Relaxed structures from a DFT study of the ligand transfer O* + Htfac → O-H* + tfac* (tfac = trifluoroacetylacetonate), which hands tfac to a top Zn atom (originally bonded to 3 O) on bare wurtzite ZnO(10-10)

They can include metastable forms and reference structures, such as a clean host or a free molecule. Learned potentials proposed many of the starting structures, and made any amorphous part.

A slab (C5F3H5O66Zn64), relaxed in r2SCAN+rVV10 with the first 64 atoms held:
143
Lattice="12.232 0 0 -5.4269 10.9622 0 0 0 27.5" pbc="T T F"
O 2.527 0.332 6
O 8.643 0.332 6
O 4.228 3.072 6
O 10.344 3.072 6
O -0.187 5.813 6
O 5.929 5.813 6
O 1.514 8.554 6
O 7.63 8.554 6
Zn 0.992 1.289 6.344
Zn 7.108 1.289 6.344
Zn 2.693 4.03 6.344
Zn 8.809 4.03 6.344
Zn -1.722 6.77 6.344
Zn 4.394 6.77 6.344
Zn -0.02 9.511 6.344
Zn 6.096 9.511 6.344
Zn 3.892 1.382 6.815
Zn 10.008 1.382 6.815
Zn -0.522 4.123 6.815
Zn 5.593 4.123 6.815
Zn 1.179 6.863 6.815
Zn 7.295 6.863 6.815
Zn -3.236 9.604 6.815
Zn 2.88 9.604 6.815
O 5.562 0.35 6.964
O 11.678 0.35 6.964
O 1.147 3.091 6.964
O 7.263 3.091 6.964
O 2.848 5.832 6.964
O 8.964 5.832 6.964
O -1.566 8.572 6.964
O 4.55 8.572 6.964
O 3.349 1.715 8.765
O 9.465 1.715 8.765
O -1.066 4.455 8.765
O 5.05 4.455 8.765
O 0.635 7.196 8.765
O 6.751 7.196 8.765
O -3.779 9.936 8.765
O 2.336 9.936 8.765
Zn 6.102 0.01 8.878
Zn 12.218 0.01 8.878
Zn 1.687 2.75 8.878
Zn 7.803 2.75 8.878
Zn 3.389 5.491 8.878
Zn 9.505 5.491 8.878
Zn -1.026 8.231 8.878
Zn 5.09 8.231 8.878
Zn 3.021 0.02 9.675
Zn 9.136 0.02 9.675
Zn 4.722 2.76 9.675
Zn 10.838 2.76 9.675
Zn 0.307 5.501 9.675
Zn 6.423 5.501 9.675
Zn 2.008 8.242 9.675
Zn 8.124 8.242 9.675
O 0.285 1.722 9.758
O 6.401 1.722 9.758
O 1.986 4.463 9.758
O 8.102 4.463 9.758
O -2.428 7.203 9.758
O 3.688 7.203 9.758
O -0.727 9.944 9.758
O 5.389 9.944 9.758
O 2.496 0.35 11.562
O 8.599 0.346 11.558
Zn 0.821 1.392 11.635
Zn 6.922 1.395 11.642
O 4.204 3.104 11.567
O 10.307 3.092 11.553
Zn 2.518 4.131 11.646
Zn 8.625 4.134 11.64
O -0.217 5.832 11.559
O 5.902 5.833 11.558
Zn -1.897 6.876 11.641
Zn 4.227 6.862 11.635
O 1.475 8.571 11.555
O 7.596 8.562 11.561
Zn -0.201 9.618 11.641
Zn 5.925 9.601 11.633
Zn 3.894 1.391 12.44
Zn 9.997 1.385 12.426
Zn -0.527 4.121 12.436
Zn 1.182 6.861 12.437
Zn -3.235 9.589 12.44
Zn 2.876 9.595 12.43
O 11.663 0.348 12.534
Zn 5.607 4.14 12.478
O 8.969 5.824 12.536
Zn 7.3 6.848 12.48
O 5.554 0.346 12.56
O 1.138 3.083 12.557
O 7.259 3.082 12.55
O 2.848 5.832 12.561
O -1.566 8.569 12.553
O 4.541 8.565 12.55
O 9.463 1.714 14.342
O -1.092 4.458 14.341
O -3.771 9.961 14.344
Zn 12.214 0.017 14.446
O 3.353 1.73 14.359
O 5.067 4.463 14.379
O 0.651 7.21 14.353
O 6.782 7.185 14.362
O 2.345 9.91 14.354
Zn 6.107 0 14.501
Zn 1.669 2.742 14.509
Zn 7.791 2.775 14.499
Zn 3.386 5.466 14.497
Zn 9.454 5.507 14.489
Zn -1.035 8.231 14.501
Zn 5.119 8.209 14.459
Zn 0.445 5.407 14.95
Zn 3.886 10.873 14.93
Zn -1.226 2.663 14.959
Zn 4.915 2.658 14.975
Zn 2.213 8.106 14.974
Zn -2.211 10.881 14.952
Zn -3.944 8.184 15.059
Zn 6.536 5.43 15.221
O 0.297 1.684 15.343
O 6.445 1.688 15.32
O 8.123 4.445 15.321
O 1.981 4.451 15.293
O -2.397 7.184 15.31
O 3.762 7.163 15.347
O -0.688 9.919 15.329
O 5.425 9.916 15.297
O 6.136 6.226 17.138
H 7.184 7.36 17.151
O 7.446 8.342 17.207
H -5.238 10.93 17.195
F 3.853 4.919 17.4
C 5.169 6.875 17.636
C 6.378 8.96 17.705
F 2.806 6.719 18.03
C 5.232 8.234 17.969
C 6.576 10.381 18.043
C 3.962 6.049 18.09
H 5.64 10.847 18.339
H 4.374 8.725 18.401
H -4.941 10.449 18.87
F 4.159 5.716 19.386

A slab (C5F3H5O66Zn64), relaxed in r2SCAN+rVV10 with the first 64 atoms held:
143
Lattice="12.232 0 0 -5.4269 10.9622 0 0 0 27.5" pbc="T T F"
O 2.527 0.332 6
O 8.643 0.332 6
O 4.228 3.072 6
O 10.344 3.072 6
O -0.187 5.813 6
O 5.929 5.813 6
O 1.514 8.554 6
O 7.63 8.554 6
Zn 0.992 1.289 6.344
Zn 7.108 1.289 6.344
Zn 2.693 4.03 6.344
Zn 8.809 4.03 6.344
Zn -1.722 6.77 6.344
Zn 4.394 6.77 6.344
Zn -0.02 9.511 6.344
Zn 6.096 9.511 6.344
Zn 3.892 1.382 6.815
Zn 10.008 1.382 6.815
Zn -0.522 4.123 6.815
Zn 5.593 4.123 6.815
Zn 1.179 6.863 6.815
Zn 7.295 6.863 6.815
Zn -3.236 9.604 6.815
Zn 2.88 9.604 6.815
O 5.562 0.35 6.964
O 11.678 0.35 6.964
O 1.147 3.091 6.964
O 7.263 3.091 6.964
O 2.848 5.832 6.964
O 8.964 5.832 6.964
O -1.566 8.572 6.964
O 4.55 8.572 6.964
O 3.349 1.715 8.765
O 9.465 1.715 8.765
O -1.066 4.455 8.765
O 5.05 4.455 8.765
O 0.635 7.196 8.765
O 6.751 7.196 8.765
O -3.779 9.936 8.765
O 2.336 9.936 8.765
Zn 6.102 0.01 8.878
Zn 12.218 0.01 8.878
Zn 1.687 2.75 8.878
Zn 7.803 2.75 8.878
Zn 3.389 5.491 8.878
Zn 9.505 5.491 8.878
Zn -1.026 8.231 8.878
Zn 5.09 8.231 8.878
Zn 3.021 0.02 9.675
Zn 9.136 0.02 9.675
Zn 4.722 2.76 9.675
Zn 10.838 2.76 9.675
Zn 0.307 5.501 9.675
Zn 6.423 5.501 9.675
Zn 2.008 8.242 9.675
Zn 8.124 8.242 9.675
O 0.285 1.722 9.758
O 6.401 1.722 9.758
O 1.986 4.463 9.758
O 8.102 4.463 9.758
O -2.428 7.203 9.758
O 3.688 7.203 9.758
O -0.727 9.944 9.758
O 5.389 9.944 9.758
O 2.485 0.334 11.567
O 8.606 0.354 11.555
Zn 0.817 1.391 11.646
Zn 6.926 1.393 11.641
O 4.195 3.087 11.562
O 10.31 3.086 11.559
Zn 2.518 4.127 11.635
Zn 8.63 4.13 11.64
O -0.224 5.832 11.553
O 5.903 5.835 11.562
Zn -1.903 6.878 11.64
Zn 4.231 6.872 11.633
O 1.479 8.581 11.558
O 7.597 8.564 11.558
Zn -0.205 9.62 11.642
Zn 5.932 9.61 11.634
Zn 3.883 1.372 12.44
Zn 10.009 1.376 12.437
Zn -0.526 4.123 12.437
Zn 5.605 4.124 12.439
Zn 1.168 6.867 12.426
Zn 2.883 9.607 12.429
O 2.837 5.835 12.534
O 8.967 5.821 12.538
Zn 7.309 6.861 12.48
O 4.546 8.573 12.549
Zn -3.248 9.579 12.477
O 5.556 0.349 12.56
O 11.671 0.341 12.56
O 1.143 3.093 12.559
O 7.26 3.081 12.554
O -1.567 8.569 12.551
O 5.034 4.439 14.343
O -1.079 4.48 14.342
O 0.635 7.2 14.342
O 3.34 1.708 14.358
O 9.463 1.697 14.353
Zn 3.379 5.487 14.446
O 6.775 7.176 14.362
O -3.777 9.922 14.379
O 2.365 9.942 14.353
Zn 0.006 0.021 14.494
Zn 6.11 0.006 14.5
Zn 1.686 2.768 14.509
Zn 7.799 2.755 14.501
Zn 9.466 5.527 14.491
Zn -1.058 8.229 14.5
Zn 5.12 8.211 14.457
Zn 2.184 8.134 14.929
Zn 4.903 2.634 14.951
Zn -1.245 2.682 14.951
Zn 0.472 5.397 14.959
Zn -2.226 10.859 14.975
Zn 3.923 10.861 14.974
Zn 6.551 5.383 15.057
Zn -3.996 8.178 15.223
O 0.293 1.73 15.295
O 6.44 1.695 15.329
O 8.133 4.44 15.312
O 2.024 4.466 15.345
O -2.409 7.192 15.322
O 3.725 7.18 15.295
O -0.678 9.917 15.32
O 5.457 9.892 15.343
O 7.336 8.197 17.134
H 3.48 5.355 17.201
O 6.032 6.07 17.212
H 6.791 6.742 17.15
F -4.74 10.819 17.433
C 6.319 8.769 17.628
C 5.002 6.75 17.71
C 5.135 8.101 17.963
F 5.397 10.957 18
C 3.823 5.938 18.06
C 6.508 10.217 18.089
H 3.009 6.569 18.409
H 4.311 8.648 18.396
H 4.101 5.235 18.851
F 6.85 10.181 19.398

A slab (C5F3H5O66Zn64), relaxed in r2SCAN+rVV10 with the first 64 atoms held:
143
Lattice="12.232 0 0 -5.4269 10.9622 0 0 0 27.5" pbc="T T F"
O 2.527 0.332 6
O 8.643 0.332 6
O 4.228 3.072 6
O 10.344 3.072 6
O -0.187 5.813 6
O 5.929 5.813 6
O 1.514 8.554 6
O 7.63 8.554 6
Zn 0.992 1.289 6.344
Zn 7.108 1.289 6.344
Zn 2.693 4.03 6.344
Zn 8.809 4.03 6.344
Zn -1.722 6.77 6.344
Zn 4.394 6.77 6.344
Zn -0.02 9.511 6.344
Zn 6.096 9.511 6.344
Zn 3.892 1.382 6.815
Zn 10.008 1.382 6.815
Zn -0.522 4.123 6.815
Zn 5.593 4.123 6.815
Zn 1.179 6.863 6.815
Zn 7.295 6.863 6.815
Zn -3.236 9.604 6.815
Zn 2.88 9.604 6.815
O 5.562 0.35 6.964
O 11.678 0.35 6.964
O 1.147 3.091 6.964
O 7.263 3.091 6.964
O 2.848 5.832 6.964
O 8.964 5.832 6.964
O -1.566 8.572 6.964
O 4.55 8.572 6.964
O 3.349 1.715 8.765
O 9.465 1.715 8.765
O -1.066 4.455 8.765
O 5.05 4.455 8.765
O 0.635 7.196 8.765
O 6.751 7.196 8.765
O -3.779 9.936 8.765
O 2.336 9.936 8.765
Zn 6.102 0.01 8.878
Zn 12.218 0.01 8.878
Zn 1.687 2.75 8.878
Zn 7.803 2.75 8.878
Zn 3.389 5.491 8.878
Zn 9.505 5.491 8.878
Zn -1.026 8.231 8.878
Zn 5.09 8.231 8.878
Zn 3.021 0.02 9.675
Zn 9.136 0.02 9.675
Zn 4.722 2.76 9.675
Zn 10.838 2.76 9.675
Zn 0.307 5.501 9.675
Zn 6.423 5.501 9.675
Zn 2.008 8.242 9.675
Zn 8.124 8.242 9.675
O 0.285 1.722 9.758
O 6.401 1.722 9.758
O 1.986 4.463 9.758
O 8.102 4.463 9.758
O -2.428 7.203 9.758
O 3.688 7.203 9.758
O -0.727 9.944 9.758
O 5.389 9.944 9.758
O 2.489 0.335 11.564
O 8.608 0.349 11.557
Zn 0.819 1.388 11.642
Zn 6.93 1.387 11.634
O 4.187 3.087 11.557
O 10.309 3.089 11.559
Zn 2.513 4.135 11.644
Zn 8.633 4.135 11.638
O -0.22 5.834 11.557
O 5.899 5.837 11.557
Zn -1.897 6.879 11.639
Zn 4.22 6.871 11.641
O 1.475 8.577 11.558
O 7.596 8.57 11.556
Zn -0.203 9.621 11.647
Zn 5.923 9.611 11.64
Zn 3.886 1.373 12.434
Zn 10.017 1.372 12.43
Zn -0.522 4.123 12.436
Zn 5.592 4.125 12.425
Zn 1.177 6.865 12.44
Zn 2.88 9.599 12.436
O 7.253 3.085 12.54
O 8.964 5.827 12.541
Zn 7.302 6.866 12.462
Zn -3.245 9.584 12.466
O 11.678 0.342 12.559
O 5.56 0.355 12.564
O 1.141 3.085 12.556
O 2.841 5.831 12.557
O -1.568 8.569 12.558
O 4.543 8.569 12.551
O 9.467 1.702 14.344
O 5.039 4.439 14.331
O -1.074 4.468 14.345
O 3.345 1.703 14.353
O 0.635 7.2 14.354
O 6.764 7.183 14.351
O -3.77 9.93 14.371
O 2.351 9.942 14.353
Zn -0.004 0.012 14.509
Zn 6.119 0.028 14.508
Zn 1.681 2.75 14.504
Zn 7.804 2.749 14.461
Zn 3.382 5.491 14.506
Zn 9.482 5.521 14.482
Zn -1.049 8.228 14.506
Zn 5.099 8.217 14.484
Zn 4.894 2.641 14.944
Zn -1.225 2.664 14.944
Zn 0.478 5.396 14.964
Zn 6.562 5.386 15
Zn 2.184 8.135 14.964
Zn -2.217 10.856 14.971
Zn 3.916 10.858 14.954
Zn -4.006 8.185 15.154
O 0.305 1.71 15.326
O 2.013 4.441 15.327
O 8.141 4.429 15.296
O -2.41 7.188 15.331
O 3.724 7.185 15.324
O -0.665 9.923 15.31
O 5.443 9.902 15.324
O 6.445 1.723 15.354
H 6.56 6.781 17.177
O 7.703 7.881 17.221
H 6.964 3.222 17.291
O 6.289 5.81 17.267
F -2.248 9.125 17.651
C 7.269 5.205 17.937
C 8.569 7.229 17.868
F -1.28 7.232 18.099
C 7.022 3.783 18.233
C 8.397 5.908 18.302
C -2.381 7.967 18.286
H 6.059 3.674 18.738
H 7.813 3.362 18.847
H 9.178 5.414 18.86
F -2.463 8.231 19.61
